Relaxed point defects in BeZnSi2P4 (I-4)

Each is one defect in a periodic cell, named by the atoms that it adds and removes. Nearby atoms may have rearranged, and its site needn't be the most stable one. Unless it was free, the lattice is the bulk crystal's, which may come from another functional.

One interstitial Co atom (Be12CoP48Si24Zn12, charge -1), loosely relaxed in r2SCAN:
97
Lattice="-7.8637 -7.8637 -5.1781 7.8637 -7.8637 -5.1781 5.2425 -5.2425 10.3562" pbc="T T T"
Zn -0.002 -13.117 -7.78
P 1.373 -14.439 -6.431
P -1.383 -11.797 -6.427
P 3.872 -11.784 -6.414
Be 2.627 -13.114 -5.195
Si -0.002 -10.503 -5.188
Si 5.26 -10.521 -5.137
P -1.295 -14.368 -3.953
P 6.646 -11.948 -4.035
P 3.95 -14.327 -3.936
P 1.302 -11.875 -3.946
P -6.544 -9.116 -3.945
P -1.294 -9.119 -3.945
P 3.912 -9.076 -3.947
P -3.944 -6.623 -3.945
P 1.285 -6.619 -3.943
P 6.539 -6.63 -3.944
Co 5.236 -10.68 -2.866
Zn 2.632 -15.71 -2.599
Si -0.003 -13.119 -2.605
Si 5.258 -13.034 -2.631
Zn -2.625 -10.486 -2.59
Zn 2.612 -10.505 -2.59
Zn 7.858 -10.511 -2.621
Si -5.248 -7.869 -2.602
Si 0.002 -7.879 -2.594
Si 5.227 -7.881 -2.608
Zn 2.639 -5.256 -2.607
Zn -2.63 -5.239 -2.588
P 3.997 -17.053 -1.251
P 6.465 -14.377 -1.254
P 6.465 -9.174 -1.268
P -1.237 -6.571 -1.257
P 1.269 -3.925 -1.269
P 1.234 -14.409 -1.243
P -1.241 -11.813 -1.25
P 3.978 -11.832 -1.217
P -3.999 -9.156 -1.246
P 1.249 -9.174 -1.242
P 4 -6.573 -1.242
Be 0.086 -5.299 -0.05
Be 5.244 -15.718 -0.011
Si 2.601 -13.092 -0.014
Si 7.855 -13.117 -0.014
Be -0.008 -10.482 0.001
Be 5.233 -10.505 -0.028
Si 2.638 -7.883 -0.009
Si 7.865 -7.899 -0.027
Si -2.629 -7.845 -0.001
Be 5.24 -5.253 -0.001
Si 2.62 -2.629 -0.012
P 1.331 -16.983 1.225
P 6.567 -16.972 1.234
P 3.9 -14.486 1.228
P 9.157 -14.482 1.236
P -3.916 -11.732 1.234
P 1.303 -11.732 1.248
P 6.564 -11.734 1.228
P 3.928 -9.259 1.229
P -1.328 -9.229 1.236
P 9.171 -9.244 1.243
P 1.351 -6.516 1.239
P 3.917 -4 1.237
Si 2.618 -15.735 2.582
Si 7.874 -15.741 2.589
Zn -0.01 -13.112 2.592
Zn 5.232 -13.113 2.569
Zn 10.494 -13.117 2.587
Si -2.619 -10.484 2.58
Si 2.615 -10.49 2.579
Si 7.865 -10.495 2.578
Zn 5.241 -7.871 2.578
Zn -0.015 -7.844 2.597
Si 2.621 -5.244 2.587
P 1.376 -14.435 3.933
P 6.601 -14.445 3.918
P -1.384 -11.787 3.936
P 3.864 -11.785 3.931
P 9.1 -11.801 3.932
P 1.373 -9.184 3.928
P 6.618 -9.196 3.93
P 3.868 -6.544 3.934
P 1.37 -3.945 3.932
Be 2.623 -13.111 5.171
Be 7.822 -13.113 5.164
Si -0.001 -10.489 5.167
Si 5.235 -10.484 5.173
Si 10.488 -10.5 5.161
Be 2.617 -7.863 5.177
Be 7.86 -7.871 5.173
Si 5.247 -5.246 5.171
Be 2.623 -2.624 5.17
P 3.941 -9.107 6.418
P 6.534 -6.628 6.419
Si 5.231 -7.862 7.777
P 3.982 -6.573 9.125
Be 5.235 -5.252 10.347

One interstitial Co atom (Be12CoP48Si24Zn12, atomic moments summing to 1.1 μB), loosely relaxed in r2SCAN:
97
Lattice="-7.8637 -7.8637 -5.1781 7.8637 -7.8637 -5.1781 5.2425 -5.2425 10.3562" pbc="T T T"
Zn -0.003 -13.112 -7.777
P 1.378 -14.431 -6.43
P -1.381 -11.791 -6.427
P 3.876 -11.786 -6.423
Si 0.017 -15.734 -5.182
Be -2.619 -13.104 -5.175
Be 2.63 -13.107 -5.191
Si -0.004 -10.495 -5.192
Si 5.262 -10.492 -5.191
P 1.296 -11.874 -3.951
P 6.629 -11.929 -4.015
P 3.914 -9.071 -3.952
P 6.536 -6.62 -3.953
P -1.297 -14.359 -3.946
P 3.96 -14.329 -3.944
P -6.535 -9.104 -3.949
P -1.294 -9.115 -3.948
P -3.942 -6.62 -3.947
P 1.289 -6.608 -3.942
Co 5.228 -10.668 -2.859
Zn 2.637 -15.709 -2.597
Si -0.005 -13.112 -2.597
Si 5.263 -13.091 -2.593
Zn -2.62 -10.479 -2.59
Zn 2.579 -10.492 -2.596
Zn 7.903 -10.498 -2.611
Si -5.24 -7.862 -2.599
Si 0.004 -7.873 -2.604
Si 5.228 -7.844 -2.599
Zn -2.623 -5.241 -2.598
Zn 2.632 -5.243 -2.601
P 4 -17.049 -1.251
P 6.488 -9.161 -1.273
P -1.243 -6.576 -1.263
P 1.256 -3.919 -1.255
P 1.234 -14.412 -1.248
P 6.484 -14.401 -1.231
P -1.243 -11.807 -1.248
P 3.968 -11.837 -1.227
P -3.998 -9.156 -1.246
P 1.247 -9.163 -1.24
P 3.997 -6.557 -1.232
Be 0.067 -5.308 -0.056
Be 5.241 -15.727 0.001
Si -2.618 -13.107 -0.009
Si 2.586 -13.114 0.007
Si 7.864 -13.114 -0.005
Be -5.238 -10.483 -0.008
Be -0.005 -10.481 -0.001
Be 5.236 -10.499 -0.025
Si -2.623 -7.856 -0.007
Si 2.637 -7.876 -0.005
Si 2.625 -2.625 -0.011
P 1.328 -16.974 1.229
P 6.57 -16.974 1.239
P 3.91 -14.482 1.237
P 9.165 -14.48 1.24
P -3.913 -11.724 1.23
P 1.306 -11.727 1.248
P 6.567 -11.729 1.227
P 3.93 -9.251 1.23
P -1.323 -9.23 1.237
P 9.174 -9.24 1.243
P 1.345 -6.509 1.241
P 3.921 -3.993 1.24
Si 2.618 -15.731 2.585
Si 7.874 -15.734 2.586
Zn -0.01 -13.109 2.592
Zn 5.238 -13.102 2.578
Zn 10.494 -13.1 2.578
Si -2.618 -10.482 2.58
Si 2.621 -10.488 2.581
Si 7.861 -10.485 2.579
Zn -0.005 -7.854 2.595
Zn 5.24 -7.866 2.583
Si 2.627 -5.243 2.583
P 1.375 -14.43 3.932
P 6.609 -14.439 3.921
P -1.381 -11.78 3.935
P 3.865 -11.782 3.934
P 9.104 -11.789 3.926
P 1.378 -9.185 3.931
P 6.616 -9.19 3.931
P 3.867 -6.541 3.934
P 1.379 -3.95 3.936
Be -2.621 -13.104 5.17
Be 2.623 -13.109 5.17
Be 7.821 -13.09 5.151
Si 0.001 -10.486 5.168
Si 5.234 -10.478 5.171
Si 10.483 -10.486 5.159
Be 2.62 -7.86 5.175
Be 7.857 -7.868 5.174
P 3.941 -9.102 6.418
P 6.537 -6.621 6.417
Si 5.236 -7.859 7.768
P 3.995 -6.55 9.11

One interstitial Fe atom (Be6FeP24Si12Zn6, charge +2, atomic moments summing to 3.4 μB), loosely relaxed in r2SCAN:
49
Lattice="2.6212 -7.8637 -5.1781 2.6212 7.8637 -5.1781 7.8637 -2.6212 5.1781" pbc="T T T"
Zn 5.317 -2.604 -7.772
Si 7.854 -0.004 -7.762
P 6.615 -3.959 -6.417
P 3.859 -1.264 -6.381
P 9.097 -1.319 -6.429
P 6.633 1.319 -6.432
P 3.877 3.956 -6.426
Si 5.234 -5.248 -5.179
Be 7.797 -2.597 -5.207
Si 5.306 0.039 -5.155
Be 2.715 2.594 -5.21
Be 7.857 2.632 -5.17
Be 2.63 -2.62 -5.122
Si 10.408 -0.022 -5.146
P 6.534 -6.639 -3.951
P 11.798 -1.35 -3.958
P 3.945 6.634 -3.958
P 3.961 -3.875 -3.934
P 9.196 -3.845 -3.948
P 6.543 -1.381 -3.923
P 3.957 1.366 -3.929
P 9.171 1.394 -3.934
P 6.535 3.874 -3.946
Zn 7.775 -5.255 -2.586
Fe 10.466 -5.252 -2.628
Zn 2.628 -5.23 -2.591
Si 5.235 -2.615 -2.579
Si 10.491 -2.525 -2.583
Zn 2.635 -0.015 -2.598
Zn 7.867 0.003 -2.596
Si 5.251 2.633 -2.6
P 6.464 1.305 -1.257
P 9.249 3.94 -1.265
P 9.252 -6.603 -1.199
P 6.481 -3.913 -1.232
P 3.998 -1.318 -1.238
P 9.23 -1.289 -1.214
P 1.257 1.298 -1.237
Si 7.868 2.61 -0.109
Si 2.626 -2.616 -0.007
Si 7.869 -2.627 -0.002
Be 5.235 -0.007 -0.004
Be 10.476 5.244 -0.004
P 9.157 -3.993 1.243
P 6.556 -1.257 1.215
P 9.174 1.231 1.218
Si 7.869 -5.246 2.587
Zn 5.234 -2.62 2.569
Si 7.865 -0.082 2.581

One interstitial Fe atom (Be6FeP24Si12Zn6, charge +4), loosely relaxed in r2SCAN:
49
Lattice="2.6212 -7.8637 -5.1781 2.6212 7.8637 -5.1781 7.8637 -2.6212 5.1781" pbc="T T T"
Zn 5.192 -2.515 -7.826
Zn 5.261 2.605 -7.761
Si 7.872 -0.111 -7.64
P 6.713 -4.026 -6.491
P 3.84 -1.327 -6.39
P 6.654 1.303 -6.427
P 3.902 3.948 -6.436
P 9.165 -1.386 -6.342
Si 5.141 -5.2 -5.163
Be 7.803 -2.624 -5.18
Si 5.247 0.002 -5.22
Be 2.664 2.659 -5.192
Be 2.645 -7.851 -5.142
Be 2.598 -2.591 -5.132
Si 10.475 -0.016 -5.102
Fe 7.708 -5.206 -4.892
P 9.252 -3.926 -3.99
P 3.94 1.356 -4.008
P 6.621 3.919 -4.024
P 6.469 -6.612 -3.904
P 3.922 -3.824 -3.901
P 6.514 -1.37 -3.948
P 11.756 -1.42 -3.897
P 9.189 1.409 -3.91
P 4.019 6.625 -3.943
Si 5.285 2.64 -2.837
Zn 7.915 -0.069 -2.673
Si 5.239 -2.584 -2.568
Zn 2.632 0.03 -2.606
Si 10.468 -2.566 -2.484
Zn 7.92 -5.204 -2.351
P 1.253 1.33 -1.251
P 9.328 3.965 -1.272
P 9.254 -6.597 -1.155
P 6.487 -3.856 -1.212
P 9.206 -1.266 -1.178
P 4.003 -1.245 -1.245
P 6.406 1.511 -1.202
Si 2.663 -2.603 -0.051
Si 8.03 2.649 -0.051
Be 5.286 -5.252 -0.022
Si 7.846 -2.581 0.048
Be 5.321 0.004 -0.042
P 9.162 -3.953 1.247
P 6.548 -1.194 1.273
P 9.203 1.229 1.263
Si 7.917 -5.229 2.586
Zn 5.279 -2.629 2.585
Si 7.859 0.026 2.615

One interstitial Fe atom (Be6FeP24Si12Zn6, atomic moments summing to 2 μB), relaxed in r2SCAN:
49
Lattice="2.6212 -7.8637 -5.1781 2.6212 7.8637 -5.1781 7.8637 -2.6212 5.1781" pbc="T T T"
Zn 5.242 -2.62 -7.774
Si 7.875 0 -7.753
P 6.621 -3.939 -6.421
P 3.868 -1.301 -6.426
P 9.106 -1.304 -6.408
P 6.624 1.304 -6.419
P 3.866 3.942 -6.428
Be 2.632 -7.856 -5.162
Si 5.26 -5.233 -5.174
Be 2.622 -2.604 -5.176
Be 7.856 -2.632 -5.17
Si 5.24 0.004 -5.187
Be 7.846 2.62 -5.151
Si 5.231 5.241 -5.185
P 9.199 -3.877 -3.957
P 3.942 1.375 -3.951
P 6.549 -6.618 -3.937
P 3.943 -3.869 -3.942
P 6.531 -1.38 -3.95
P 11.773 -1.376 -3.942
P 9.187 1.378 -3.936
P 6.521 3.874 -3.934
P 3.957 6.622 -3.937
Zn 2.622 -5.247 -2.596
Si 5.231 -2.612 -2.598
Si 10.483 -2.628 -2.589
Zn 2.618 0.009 -2.602
Zn 7.867 -0.013 -2.607
Si 5.23 2.62 -2.587
Zn 7.79 -5.153 -2.494
P 3.984 -1.326 -1.253
P 9.242 -1.322 -1.253
P 6.498 1.319 -1.273
P 9.263 3.94 -1.254
P 9.249 -6.569 -1.237
P 6.445 -3.883 -1.198
P 1.269 1.313 -1.216
Si 7.858 -7.858 -0.002
Si 7.87 -2.592 0.002
Be 5.198 -0.022 -0.033
Be 10.49 -0.011 -0.016
Si 7.888 2.631 -0.035
P 9.158 -3.986 1.232
P 9.189 1.229 1.224
Fe 6.486 1.274 1.222
P 6.585 -1.238 1.264
Si 7.872 -5.237 2.586
Zn 5.233 -2.616 2.586
Si 7.898 -0.013 2.618

One interstitial Fe atom (Be6FeP24Si12Zn6, charge -1, atomic moments summing to 2.3 μB), relaxed in r2SCAN:
49
Lattice="2.6212 -7.8637 -5.1781 2.6212 7.8637 -5.1781 7.8637 -2.6212 5.1781" pbc="T T T"
Be 5.245 0.007 -10.337
Zn 5.255 -2.628 -7.767
P 6.63 -3.955 -6.414
P 3.87 -1.308 -6.426
P 9.12 -1.293 -6.401
P 6.622 1.3 -6.422
P 3.871 3.954 -6.422
Si 5.256 -5.256 -5.164
Be 2.627 -2.611 -5.181
Be 7.871 -2.63 -5.172
Si 5.242 -0.005 -5.181
Be 2.637 2.611 -5.193
Be 7.827 2.617 -5.142
P 6.539 -1.386 -3.951
P 3.944 1.372 -3.954
P 6.558 -6.616 -3.942
P 3.945 -3.872 -3.95
P 9.196 -3.875 -3.947
P 11.775 -1.379 -3.939
P 9.175 1.386 -3.931
P 6.519 3.873 -3.936
P 3.945 6.635 -3.929
Si 5.264 -7.857 -2.578
Zn 2.621 -5.242 -2.596
Si 5.217 -2.605 -2.601
Si 10.484 -2.631 -2.586
Zn 2.608 0.01 -2.611
Zn 7.865 -0.011 -2.598
Si 5.24 2.613 -2.591
Zn 7.796 -5.142 -2.476
P 9.253 -6.569 -1.252
P 3.976 -1.316 -1.267
P 6.5 1.322 -1.262
P 9.264 3.941 -1.26
P 6.417 -3.887 -1.201
P 9.24 -1.332 -1.247
P 1.256 1.307 -1.221
Si 7.876 -7.835 0.015
Si 2.615 -2.601 0.003
Si 7.858 -2.613 0.005
Be 5.201 -0.028 -0.035
Si 7.89 2.626 -0.02
P 9.17 -3.997 1.211
P 6.577 -1.238 1.241
P 9.203 1.224 1.222
Fe 6.459 1.287 1.222
Si 7.881 -5.229 2.579
Zn 5.236 -2.612 2.582
Si 7.885 -0.008 2.595

One interstitial Fe atom (Be6FeP24Si12Zn6, charge +1, atomic moments summing to 2.8 μB), relaxed in r2SCAN:
49
Lattice="2.6212 -7.8637 -5.1781 2.6212 7.8637 -5.1781 7.8637 -2.6212 5.1781" pbc="T T T"
Zn 5.258 -2.617 -7.78
Si 7.898 -0.028 -7.758
P 6.636 -3.943 -6.438
P 3.887 -1.313 -6.431
P 9.125 -1.323 -6.411
P 6.648 1.291 -6.439
P 3.882 3.928 -6.438
Si 5.284 -5.238 -5.197
Be 2.646 -2.614 -5.187
Be 7.866 -2.639 -5.183
Si 5.264 -0.005 -5.205
Si 10.487 -0.02 -5.175
Be 2.648 2.6 -5.208
Be 7.859 2.6 -5.164
P 3.962 -3.895 -3.956
P 9.217 -3.884 -3.969
P 6.548 -1.386 -3.96
P 3.964 1.362 -3.963
P 3.976 6.609 -3.952
P 6.592 -6.639 -3.947
P 11.794 -1.391 -3.948
P 9.199 1.367 -3.948
P 6.545 3.858 -3.948
Zn 2.639 -5.262 -2.602
Si 5.246 -2.626 -2.624
Si 10.511 -2.638 -2.591
Zn 2.628 0.003 -2.63
Zn 7.892 -0.033 -2.62
Si 5.239 2.622 -2.609
Zn 7.86 5.23 -2.596
Zn 7.801 -5.133 -2.462
P 3.976 -1.354 -1.291
P 9.264 -1.33 -1.263
P 6.51 1.31 -1.293
P 9.296 3.936 -1.284
P 9.258 -6.585 -1.231
P 6.441 -3.877 -1.196
P 1.295 1.293 -1.221
Be 5.222 -0.101 -0.107
Si 7.921 2.645 -0.067
Si 2.625 -2.642 -0.016
Si 7.894 -2.605 -0.019
Be 0.026 -0.007 0.009
P 9.173 -3.996 1.215
P 9.19 1.229 1.214
Fe 6.437 1.296 1.231
P 6.594 -1.26 1.26
Si 7.896 -5.256 2.565
Si 7.922 -0.026 2.629

One interstitial Fe atom (Be6FeP24Si12Zn6, charge +3, atomic moments summing to 3 μB), loosely relaxed in r2SCAN:
49
Lattice="2.6212 -7.8637 -5.1781 2.6212 7.8637 -5.1781 7.8637 -2.6212 5.1781" pbc="T T T"
Zn 5.261 -2.612 -7.778
Si 7.885 -0.041 -7.758
P 6.633 -3.94 -6.426
P 3.887 -1.308 -6.43
P 9.112 -1.336 -6.4
P 6.651 1.297 -6.428
P 3.87 3.927 -6.436
Si 5.28 -5.232 -5.202
Be 2.667 -2.619 -5.204
Be 7.86 -2.646 -5.179
Si 5.269 -0.005 -5.209
Si 10.477 -0.019 -5.19
Be 2.655 2.59 -5.222
Be 7.857 2.598 -5.166
Si 5.241 5.212 -5.194
P 3.957 -3.898 -3.952
P 9.218 -3.908 -3.957
P 6.554 -1.379 -3.951
P 11.8 -1.373 -3.958
P 3.959 1.355 -3.964
P 9.192 1.366 -3.954
P 3.966 6.604 -3.951
P 6.585 -6.629 -3.921
P 6.545 3.853 -3.938
Zn 2.642 -5.262 -2.602
Si 5.239 -2.614 -2.638
Si 10.527 -2.632 -2.608
Zn 2.637 -0.004 -2.643
Zn 7.904 -0.036 -2.622
Si 5.222 2.62 -2.615
Zn 7.843 5.24 -2.61
Zn 7.78 -5.1 -2.435
P 9.273 -6.581 -1.252
P 3.969 -1.355 -1.278
P 9.274 -1.333 -1.265
P 6.516 1.309 -1.281
P 9.308 3.956 -1.293
P 6.413 -3.856 -1.174
P 1.305 1.262 -1.201
Be 5.197 -0.087 -0.116
Si 7.947 2.648 -0.089
Si 7.907 -2.609 -0.035
Be 0.018 -0.005 0.012
P 9.183 -3.999 1.209
P 9.204 1.238 1.211
P 6.601 -1.258 1.263
Fe 6.395 1.278 1.283
Si 7.896 -5.257 2.539
Si 7.982 -0.047 2.624
